Relaxed structures from a DFT study of Mn on Zn's site at the coherent twin boundary on (111) in ZnSe (F-43m)

They can include metastable forms and reference structures, such as a clean host or a free molecule. Learned potentials proposed many of the starting structures, and made any amorphous part.

A guest at one site (MnSe120Zn119, net moment 5 μB), relaxed in r2SCAN:
240
Lattice="12.0207 -6.9402 0 0 13.8803 0 0 0 32.7394" pbc="T T T"
Se 6.011 -3.47 2.44
Se 10.017 -3.47 2.44
Se 0 0 2.441
Se 4.007 0 2.44
Se 8.014 0 2.437
Se 2.003 3.47 2.44
Se 6.01 3.47 2.44
Se 10.017 3.47 2.44
Se 0 6.94 2.44
Se 4.007 6.94 2.437
Se 8.014 6.94 2.44
Se 2.003 10.41 2.44
Zn 8.014 -4.627 3.257
Zn 2.003 -1.157 3.258
Zn 6.011 -1.156 3.255
Zn 10.017 -1.156 3.255
Zn 0 2.313 3.258
Zn 4.007 2.313 3.257
Zn 8.014 2.312 3.255
Zn 2.004 5.784 3.255
Zn 6.01 5.784 3.255
Zn 10.017 5.783 3.258
Zn 0 9.254 3.257
Zn 4.007 9.253 3.255
Se 8.014 -4.627 5.71
Se 2.004 -1.157 5.711
Se 6.013 -1.156 5.708
Se 10.016 -1.155 5.708
Se 0 2.314 5.711
Se 4.007 2.313 5.71
Se 8.013 2.311 5.708
Se 2.005 5.785 5.708
Se 6.008 5.784 5.708
Se 10.017 5.783 5.711
Se 0 9.254 5.71
Se 4.008 9.251 5.708
Zn 10.017 -5.783 6.534
Zn 4.011 -2.316 6.525
Zn 8.015 -2.314 6.533
Zn 2.004 1.157 6.534
Zn 6.01 1.156 6.533
Zn 10.017 1.158 6.533
Zn 0 4.631 6.525
Zn 4.006 4.626 6.533
Zn 8.01 4.625 6.525
Zn 2.004 8.098 6.533
Zn 6.011 8.096 6.533
Zn 0 11.566 6.534
Se 10.018 -5.784 8.994
Se 4.017 -2.319 8.982
Se 8.017 -2.315 8.993
Se 2.002 1.156 8.994
Se 6.008 1.154 8.993
Se 10.017 1.16 8.993
Se 0 4.639 8.982
Se 4.004 4.626 8.993
Se 8.003 4.62 8.982
Se 2.004 8.1 8.993
Se 6.013 8.094 8.993
Se 0 11.568 8.993
Zn 8.015 -4.628 9.814
Zn 2.016 -1.164 9.797
Zn 6.013 -1.158 9.812
Zn 10.017 -1.153 9.812
Zn 0 2.328 9.797
Zn 4.005 2.313 9.814
Zn 8.011 2.311 9.812
Zn 2.003 5.787 9.812
Zn 6.007 5.782 9.812
Zn 10.005 5.776 9.797
Zn 0 9.255 9.814
Zn 4.01 9.251 9.812
Se 2.053 -1.186 12.247
Se 0 2.371 12.247
Se 9.967 5.754 12.246
Se 8.016 -4.629 12.268
Se 6.022 -1.162 12.265
Se 10.016 -1.144 12.266
Se 4.004 2.312 12.268
Se 8.003 2.305 12.265
Se 2.005 5.796 12.266
Se 5.998 5.778 12.265
Se 4.017 9.246 12.265
Se 0 9.256 12.268
Zn 6.014 -3.472 13.087
Zn 10.009 -3.452 13.086
Mn -0.001 0 13.088
Zn 4.026 -0.002 13.086
Zn 8.013 0 13.089
Zn 2.011 3.488 13.086
Zn 6.006 3.468 13.087
Zn 10.005 3.453 13.086
Zn 0 6.944 13.087
Zn 4.007 6.94 13.089
Zn 7.994 6.938 13.086
Zn 2.015 10.394 13.086
Se 6.01 -3.47 15.541
Se 10.016 -3.471 15.541
Se 4.006 0 15.541
Se 8.013 0 15.543
Se 2.004 3.47 15.541
Se 6.01 3.47 15.541
Se 10.017 3.469 15.541
Se 0 6.94 15.541
Se 4.007 6.94 15.543
Se 8.013 6.941 15.541
Se 2.003 10.409 15.541
Se 0 0 15.605
Zn 10.007 -5.778 16.379
Zn 4.006 -2.314 16.359
Zn 8.013 -2.314 16.36
Zn 2.012 1.162 16.379
Zn 6.01 1.156 16.36
Zn 10.017 1.156 16.361
Zn 0 4.626 16.359
Zn 4.007 4.626 16.361
Zn 8.014 4.627 16.359
Zn 2.003 8.096 16.36
Zn 6.01 8.097 16.36
Zn 0 11.555 16.379
Se 10.011 -5.78 18.829
Se 4.006 -2.313 18.813
Se 8.012 -2.313 18.815
Se 2.009 1.16 18.829
Se 6.011 1.157 18.814
Se 10.017 1.155 18.815
Se 0 4.626 18.813
Se 4.008 4.627 18.815
Se 8.014 4.627 18.813
Se 2.003 8.095 18.815
Se 6.009 8.098 18.815
Se 0 11.56 18.829
Zn 8.008 -4.624 19.639
Zn 2.004 -1.158 19.635
Zn 6.009 -1.156 19.631
Zn 10.016 -1.158 19.632
Zn 0 2.314 19.635
Zn 4.012 2.316 19.639
Zn 8.015 2.313 19.632
Zn 2.004 5.782 19.632
Zn 6.011 5.784 19.632
Zn 10.016 5.782 19.635
Zn 0 9.246 19.639
Zn 4.005 9.254 19.632
Se 8.011 -4.626 22.091
Se 2.004 -1.157 22.088
Se 6.01 -1.156 22.085
Se 10.017 -1.157 22.085
Se 0 2.314 22.088
Se 4.009 2.315 22.091
Se 8.014 2.313 22.085
Se 2.003 5.783 22.085
Se 6.011 5.784 22.085
Se 10.016 5.783 22.088
Se 0 9.251 22.091
Se 4.006 9.254 22.085
Zn 6.008 -3.469 22.91
Zn 10.017 -3.47 22.91
Zn 0 0 22.909
Zn 4.007 0 22.91
Zn 8.014 0 22.908
Zn 2.004 3.47 22.91
Zn 6.012 3.471 22.91
Zn 10.017 3.469 22.91
Zn 0 6.937 22.91
Zn 4.007 6.94 22.908
Zn 8.013 6.94 22.91
Zn 2.003 10.409 22.91
Se 6.009 -3.47 25.369
Se 10.017 -3.47 25.369
Se 0 0 25.368
Se 4.007 0 25.369
Se 8.014 0 25.367
Se 2.003 3.47 25.369
Se 6.011 3.47 25.369
Se 10.017 3.47 25.369
Se 0 6.939 25.369
Se 4.007 6.94 25.367
Se 8.014 6.94 25.369
Se 2.003 10.41 25.369
Zn 8.013 -4.627 26.187
Zn 2.003 -1.157 26.187
Zn 6.01 -1.156 26.187
Zn 10.017 -1.157 26.187
Zn 0 2.313 26.187
Zn 4.007 2.314 26.187
Zn 8.014 2.313 26.187
Zn 2.004 5.783 26.187
Zn 6.01 5.784 26.187
Zn 10.017 5.783 26.187
Zn 0 9.253 26.187
Zn 4.007 9.253 26.187
Se 8.014 -4.627 28.639
Se 2.003 -1.157 28.639
Se 6.01 -1.157 28.639
Se 10.017 -1.157 28.639
Se 0 2.313 28.639
Se 4.007 2.313 28.639
Se 8.014 2.313 28.639
Se 2.003 5.783 28.639
Se 6.01 5.783 28.639
Se 10.017 5.783 28.639
Se 0 9.254 28.639
Se 4.007 9.253 28.639
Zn 10.017 -5.784 29.456
Zn 4.007 -2.313 29.456
Zn 8.014 -2.314 29.456
Zn 2.003 1.157 29.456
Zn 6.01 1.157 29.456
Zn 10.017 1.157 29.456
Zn 0 4.627 29.456
Zn 4.007 4.626 29.456
Zn 8.014 4.627 29.456
Zn 2.003 8.097 29.456
Zn 6.011 8.097 29.456
Zn 0 11.567 29.456
Se 10.017 -5.784 31.909
Se 4.007 -2.313 31.909
Se 8.014 -2.314 31.909
Se 2.003 1.157 31.909
Se 6.01 1.157 31.909
Se 10.017 1.157 31.909
Se 0 4.627 31.909
Se 4.007 4.626 31.909
Se 8.014 4.627 31.909
Se 2.003 8.097 31.909
Se 6.011 8.097 31.909
Se 0 11.567 31.91
Zn 6.011 -3.47 32.726
Zn 10.017 -3.47 32.727
Zn 0 0 32.727
Zn 4.007 0 32.727
Zn 8.014 0 32.724
Zn 2.003 3.47 32.726
Zn 6.01 3.47 32.726
Zn 10.017 3.47 32.727
Zn 0 6.94 32.726
Zn 4.007 6.94 32.724
Zn 8.014 6.94 32.726
Zn 2.003 10.41 32.726

A guest at one site (MnSe120Zn119, net moment 5 μB), relaxed in r2SCAN:
240
Lattice="12.0207 -6.9402 0 0 13.8803 0 0 0 32.7394" pbc="T T T"
Se 6.008 -3.469 2.439
Se 10.008 -3.464 2.428
Se 0.001 0.001 2.439
Se 4.006 0.001 2.439
Se 8.011 0.002 2.439
Se 2.004 3.469 2.439
Se 6.021 3.476 2.428
Se 10.021 3.472 2.439
Se 0 6.937 2.439
Se 4.007 6.937 2.439
Se 8.017 6.942 2.439
Se 2.004 10.399 2.428
Zn 12.009 -4.62 3.241
Zn 4.019 2.321 3.241
Zn 2.004 12.71 3.241
Zn 8.011 -4.625 3.256
Zn 6.009 -1.156 3.26
Zn 10.015 -1.155 3.256
Zn 8.017 2.315 3.256
Zn 2.004 5.781 3.26
Zn 6.014 5.785 3.256
Zn 10.019 5.785 3.259
Zn 0 9.25 3.256
Zn 4.007 9.25 3.256
Se 8.002 -4.621 5.71
Se 11.972 -4.598 5.691
Se 6.007 -1.155 5.714
Se 10.007 -1.149 5.71
Se 4.056 2.342 5.691
Se 8.026 2.319 5.71
Se 2.004 5.779 5.714
Se 6.022 5.791 5.71
Se 10.021 5.786 5.714
Se -0.001 9.24 5.71
Se 4.008 9.24 5.71
Se 2.004 12.667 5.691
Zn 8.01 -2.311 6.537
Zn 12.008 -2.298 6.535
Mn 2.004 1.157 6.541
Zn 6.03 1.161 6.535
Zn 10.018 1.157 6.539
Zn 4.021 4.642 6.536
Zn 8.019 4.629 6.537
Zn 12.015 4.608 6.536
Zn 2.004 8.092 6.537
Zn 6.011 8.097 6.539
Zn 9.998 8.101 6.535
Zn 4.014 11.548 6.535
Se 10.017 -5.782 8.996
Se 8.013 -2.313 8.997
Se 6.011 1.158 8.996
Se 10.018 1.157 8.998
Se -0.001 4.626 8.996
Se 4.009 4.626 8.996
Se 8.015 4.627 8.996
Se 2.004 8.096 8.997
Se 6.011 8.097 8.998
Se 0.001 11.566 8.996
Se 4.006 11.566 8.996
Se 2.004 1.157 9.06
Zn 8.014 -4.626 9.817
Zn 12.011 -4.621 9.836
Zn 6.01 -1.156 9.816
Zn 10.017 -1.157 9.817
Zn 4.017 2.319 9.836
Zn 8.014 2.314 9.817
Zn 2.004 5.782 9.816
Zn 6.011 5.783 9.817
Zn 10.018 5.784 9.816
Zn 0.001 9.253 9.817
Zn 4.007 9.253 9.817
Zn 2.004 12.712 9.836
Se 8.013 -4.626 12.271
Se 12.015 -4.623 12.286
Se 6.01 -1.156 12.269
Se 10.016 -1.156 12.271
Se 4.013 2.317 12.286
Se 8.015 2.315 12.271
Se 2.004 5.783 12.269
Se 6.012 5.784 12.271
Se 10.018 5.784 12.269
Se 0.001 9.252 12.271
Se 4.007 9.252 12.271
Se 2.004 12.717 12.286
Zn 6.009 -3.47 13.087
Zn 10.012 -3.467 13.096
Zn -0.001 -0.001 13.092
Zn 4.008 -0.001 13.092
Zn 8.013 0.001 13.087
Zn 2.004 3.471 13.092
Zn 6.016 3.473 13.096
Zn 10.019 3.47 13.088
Zn 0 6.939 13.088
Zn 4.008 6.939 13.087
Zn 8.015 6.941 13.087
Zn 2.004 10.403 13.096
Se 6.01 -3.47 15.541
Se 10.015 -3.469 15.547
Se 0 0 15.545
Se 4.008 0 15.545
Se 8.013 0 15.541
Se 2.004 3.471 15.545
Se 6.013 3.471 15.547
Se 10.018 3.47 15.541
Se 0 6.939 15.541
Se 4.007 6.939 15.541
Se 8.015 6.941 15.541
Se 2.004 10.407 15.547
Zn 10.017 -5.783 16.361
Zn 4.007 -2.314 16.361
Zn 8.011 -2.312 16.361
Zn 2.004 1.157 16.361
Zn 6.011 1.157 16.361
Zn 10.017 1.157 16.359
Zn 0 4.627 16.361
Zn 4.008 4.627 16.361
Zn 8.017 4.628 16.362
Zn 2.004 8.094 16.362
Zn 6.011 8.097 16.359
Zn 0 11.566 16.361
Se 10.017 -5.783 18.814
Se 4.007 -2.314 18.814
Se 8.013 -2.313 18.814
Se 2.004 1.157 18.814
Se 6.011 1.157 18.814
Se 10.017 1.157 18.812
Se 0 4.627 18.814
Se 4.007 4.627 18.814
Se 8.015 4.627 18.814
Se 2.004 8.096 18.814
Se 6.011 8.097 18.812
Se 0 11.566 18.814
Zn 8.013 -4.627 19.63
Zn 2.004 -1.157 19.63
Zn 6.01 -1.157 19.632
Zn 10.017 -1.157 19.63
Zn 0 2.313 19.63
Zn 4.007 2.313 19.63
Zn 8.014 2.313 19.63
Zn 2.004 5.783 19.632
Zn 6.011 5.784 19.63
Zn 10.018 5.784 19.632
Zn 0 9.253 19.63
Zn 4.007 9.253 19.63
Se 8.014 -4.627 22.083
Se 2.004 -1.157 22.083
Se 6.01 -1.157 22.084
Se 10.017 -1.157 22.083
Se 0 2.313 22.083
Se 4.007 2.313 22.083
Se 8.014 2.313 22.083
Se 2.004 5.783 22.084
Se 6.011 5.783 22.083
Se 10.018 5.783 22.084
Se 0 9.253 22.083
Se 4.007 9.253 22.083
Zn 6.01 -3.47 22.906
Zn 10.017 -3.47 22.906
Zn 0 0 22.906
Zn 4.007 0 22.906
Zn 8.014 0 22.906
Zn 2.004 3.47 22.906
Zn 6.011 3.47 22.906
Zn 10.017 3.47 22.906
Zn 0 6.94 22.906
Zn 4.007 6.94 22.906
Zn 8.014 6.94 22.906
Zn 2.004 10.41 22.906
Se 6.01 -3.47 25.365
Se 10.017 -3.47 25.365
Se 0 0 25.364
Se 4.007 0 25.364
Se 8.014 0 25.365
Se 2.004 3.47 25.364
Se 6.011 3.47 25.365
Se 10.017 3.47 25.365
Se 0 6.94 25.365
Se 4.007 6.94 25.365
Se 8.014 6.94 25.365
Se 2.004 10.41 25.365
Zn 8.014 -4.627 26.184
Zn 2.004 -1.157 26.184
Zn 6.01 -1.157 26.182
Zn 10.017 -1.157 26.184
Zn 0 2.313 26.184
Zn 4.007 2.313 26.184
Zn 8.014 2.313 26.184
Zn 2.004 5.783 26.182
Zn 6.011 5.784 26.184
Zn 10.018 5.784 26.182
Zn 0 9.253 26.184
Zn 4.007 9.253 26.184
Se 8.014 -4.627 28.636
Se 2.004 -1.157 28.636
Se 6.01 -1.156 28.634
Se 10.017 -1.157 28.636
Se 0 2.313 28.636
Se 4.007 2.313 28.636
Se 8.014 2.313 28.636
Se 2.004 5.782 28.634
Se 6.011 5.784 28.636
Se 10.018 5.784 28.634
Se 0 9.253 28.636
Se 4.007 9.253 28.636
Zn 10.018 -5.784 29.452
Zn 4.007 -2.313 29.452
Zn 8.013 -2.313 29.451
Zn 2.004 1.157 29.454
Zn 6.011 1.157 29.452
Zn 10.017 1.157 29.454
Zn 0 4.627 29.452
Zn 4.007 4.627 29.452
Zn 8.015 4.628 29.451
Zn 2.004 8.095 29.451
Zn 6.011 8.097 29.454
Zn 0 11.567 29.452
Se 10.018 -5.783 31.905
Se 4.007 -2.313 31.905
Se 8.01 -2.311 31.904
Se 2.004 1.157 31.907
Se 6.01 1.157 31.905
Se 10.017 1.157 31.908
Se 0 4.626 31.905
Se 4.007 4.626 31.905
Se 8.018 4.629 31.904
Se 2.004 8.092 31.904
Se 6.011 8.097 31.908
Se 0.001 11.567 31.906
Zn 6.009 -3.47 32.725
Zn 10.013 -3.468 32.716
Zn 0 0 32.724
Zn 4.007 0 32.725
Zn 8.013 0.001 32.725
Zn 2.004 3.47 32.724
Zn 6.015 3.472 32.716
Zn 10.019 3.471 32.725
Zn 0 6.939 32.725
Zn 4.008 6.939 32.725
Zn 8.015 6.941 32.725
Zn 2.004 10.405 32.716

A guest at one site (MnSe120Zn119, net moment 5 μB), relaxed in r2SCAN:
240
Lattice="12.0207 -6.9402 0 0 13.8803 0 0 0 32.7394" pbc="T T T"
Se 10.016 -3.469 2.437
Se 0.001 0 2.438
Se 4.007 0.001 2.44
Se 8.014 0 2.438
Se 12.019 0.001 2.437
Se 2.005 3.469 2.44
Se 6.009 3.469 2.44
Se 10.019 3.471 2.437
Se 4.007 6.939 2.438
Se 8.016 6.941 2.437
Se 2.004 10.408 2.437
Se 6.01 10.408 2.437
Zn 8.014 -4.627 3.255
Zn 12.019 -4.625 3.252
Zn 6.01 -1.16 3.252
Zn 10.017 -1.156 3.256
Zn 4.007 2.313 3.266
Zn 8.016 2.315 3.252
Zn 2.001 5.784 3.252
Zn 6.013 5.784 3.252
Zn 10.018 5.784 3.256
Zn 0 9.253 3.255
Zn 4.007 9.252 3.256
Zn 2.004 12.721 3.252
Se 8.014 -4.627 5.708
Se 12.015 -4.624 5.704
Se 6.011 -1.164 5.704
Se 10.017 -1.156 5.71
Se 4.007 2.313 5.721
Se 8.02 2.317 5.704
Se 1.998 5.787 5.704
Se 6.017 5.787 5.704
Se 10.018 5.784 5.71
Se 0 9.253 5.708
Se 4.007 9.252 5.71
Se 2.003 12.716 5.704
Zn 10.016 -5.783 6.533
Zn 8.015 -2.315 6.533
Zn 1.991 1.149 6.518
Zn 6.024 1.149 6.518
Zn 10.019 1.157 6.533
Zn -0.001 4.627 6.535
Zn 4.007 4.642 6.518
Zn 8.015 4.627 6.534
Zn 2.003 8.098 6.533
Zn 6.012 8.098 6.533
Zn -0.001 11.565 6.533
Zn 4.007 11.565 6.534
Se 4.007 -2.31 8.994
Se 8.024 -2.322 8.993
Se 1.949 1.125 8.973
Se 6.064 1.125 8.973
Se 10.03 1.152 8.993
Se 0.003 4.625 8.994
Se 8.011 4.625 8.994
Se 12.01 4.618 8.993
Se 4.007 4.689 8.973
Se 2.001 8.11 8.993
Se 6.013 8.11 8.993
Se 10.005 8.092 8.993
Zn 8.014 -4.627 9.819
Zn 12 -4.629 9.816
Zn 6.022 -1.174 9.816
Zn 10.021 -1.159 9.815
Mn 4.007 2.313 9.806
Zn 8.035 2.311 9.815
Zn 1.994 5.802 9.816
Zn 6.019 5.802 9.816
Zn 10.014 5.781 9.816
Zn 0 9.254 9.819
Zn 4.007 9.257 9.815
Zn 1.991 12.706 9.816
Se 8.014 -4.627 12.272
Se 2.004 -1.158 12.27
Se 6.01 -1.158 12.269
Se 10.017 -1.157 12.269
Se -0.001 2.314 12.27
Se 4.007 2.313 12.326
Se 8.014 2.314 12.269
Se 2.002 5.783 12.27
Se 6.011 5.783 12.269
Se 10.017 5.783 12.269
Se 0 9.253 12.272
Se 4.007 9.254 12.269
Zn 6.01 -3.47 13.089
Zn 10.017 -3.47 13.089
Zn 0 0 13.087
Zn 4.007 -0.01 13.105
Zn 8.014 0 13.087
Zn 1.995 3.475 13.105
Zn 6.018 3.475 13.105
Zn 10.017 3.47 13.089
Zn 0 6.94 13.089
Zn 4.007 6.94 13.087
Zn 8.014 6.94 13.089
Zn 2.004 10.41 13.089
Se 10.016 -3.469 15.543
Se 0 0 15.541
Se 8.013 0 15.541
Se 12.019 0 15.543
Se 10.018 3.471 15.543
Se 4.007 6.94 15.541
Se 8.015 6.94 15.543
Se 2.004 10.409 15.543
Se 6.01 10.409 15.543
Se 4.007 -0.006 15.556
Se 1.998 3.473 15.556
Se 6.016 3.473 15.556
Zn 10.018 -5.783 16.36
Zn 8.012 -2.313 16.36
Zn 12.015 -2.311 16.367
Zn 2.002 1.156 16.363
Zn 6.011 1.156 16.363
Zn 10.016 1.157 16.36
Zn 4.007 4.628 16.363
Zn 8.019 4.63 16.367
Zn 2.003 8.095 16.36
Zn 6.011 8.095 16.36
Zn 0.001 11.567 16.36
Zn 4.007 11.561 16.367
Se 10.018 -5.783 18.813
Se 8.013 -2.313 18.813
Se 12.018 -2.312 18.819
Se 2.003 1.156 18.817
Se 6.011 1.156 18.816
Se 10.017 1.157 18.813
Se 4.007 4.627 18.817
Se 8.016 4.628 18.819
Se 2.003 8.096 18.813
Se 6.01 8.096 18.813
Se 0.001 11.567 18.813
Se 4.007 11.564 18.819
Zn 8.014 -4.627 19.63
Zn 2.003 -1.157 19.633
Zn 6.01 -1.157 19.633
Zn 10.015 -1.156 19.633
Zn -0.001 2.313 19.633
Zn 4.007 2.313 19.632
Zn 8.014 2.313 19.633
Zn 2.003 5.784 19.633
Zn 6.011 5.784 19.633
Zn 10.019 5.785 19.633
Zn 0 9.253 19.63
Zn 4.007 9.251 19.633
Se 8.014 -4.627 22.084
Se 2.003 -1.157 22.085
Se 6.01 -1.157 22.085
Se 10.016 -1.156 22.086
Se 0 2.313 22.085
Se 4.007 2.313 22.085
Se 8.014 2.313 22.085
Se 2.003 5.783 22.085
Se 6.01 5.783 22.085
Se 10.018 5.784 22.086
Se 0 9.253 22.084
Se 4.007 9.252 22.086
Zn 6.01 -3.471 22.907
Zn 10.017 -3.47 22.907
Zn 0 0 22.908
Zn 4.007 0 22.907
Zn 8.013 0 22.908
Zn 2.003 3.47 22.907
Zn 6.01 3.47 22.907
Zn 10.018 3.47 22.907
Zn 0 6.94 22.907
Zn 4.007 6.939 22.908
Zn 8.014 6.94 22.907
Zn 2.003 10.41 22.907
Se 6.01 -3.47 25.366
Se 10.017 -3.47 25.366
Se 0 0 25.367
Se 4.007 0 25.366
Se 8.014 0 25.367
Se 2.004 3.47 25.366
Se 6.01 3.47 25.366
Se 10.017 3.47 25.366
Se 0 6.94 25.366
Se 4.007 6.94 25.367
Se 8.014 6.94 25.366
Se 2.003 10.41 25.366
Zn 8.014 -4.627 26.185
Zn 2.004 -1.157 26.185
Zn 6.01 -1.157 26.185
Zn 10.017 -1.157 26.185
Zn 0 2.313 26.185
Zn 4.007 2.313 26.185
Zn 8.014 2.313 26.185
Zn 2.003 5.783 26.185
Zn 6.011 5.783 26.185
Zn 10.017 5.783 26.185
Zn 0 9.253 26.185
Zn 4.007 9.254 26.185
Se 8.014 -4.627 28.637
Se 2.004 -1.157 28.637
Se 6.01 -1.157 28.637
Se 10.018 -1.157 28.637
Se 0 2.313 28.637
Se 4.007 2.313 28.638
Se 8.014 2.313 28.637
Se 2.004 5.783 28.637
Se 6.01 5.783 28.637
Se 10.017 5.783 28.637
Se 0 9.253 28.637
Se 4.007 9.254 28.637
Zn 10.018 -5.784 29.454
Zn 4.007 -2.313 29.455
Zn 8.014 -2.313 29.454
Zn 2.004 1.157 29.455
Zn 6.01 1.157 29.455
Zn 10.017 1.157 29.454
Zn 0 4.626 29.455
Zn 4.007 4.627 29.455
Zn 8.014 4.626 29.455
Zn 2.004 8.097 29.454
Zn 6.01 8.097 29.454
Zn 0 11.567 29.454
Se 10.018 -5.783 31.907
Se 4.007 -2.313 31.908
Se 8.013 -2.313 31.907
Se 2.004 1.157 31.908
Se 6.01 1.157 31.908
Se 10.017 1.157 31.907
Se 0.001 4.626 31.908
Se 4.007 4.627 31.908
Se 8.013 4.626 31.908
Se 2.004 8.096 31.907
Se 6.011 8.096 31.907
Se 0.001 11.567 31.907
Zn 6.01 -3.471 32.723
Zn 10.017 -3.47 32.723
Zn 0 0 32.725
Zn 4.007 0.001 32.726
Zn 8.014 0 32.724
Zn 2.004 3.47 32.726
Zn 6.01 3.47 32.726
Zn 10.018 3.471 32.723
Zn -0.001 6.94 32.723
Zn 4.007 6.94 32.725
Zn 8.015 6.94 32.723
Zn 2.004 10.409 32.723
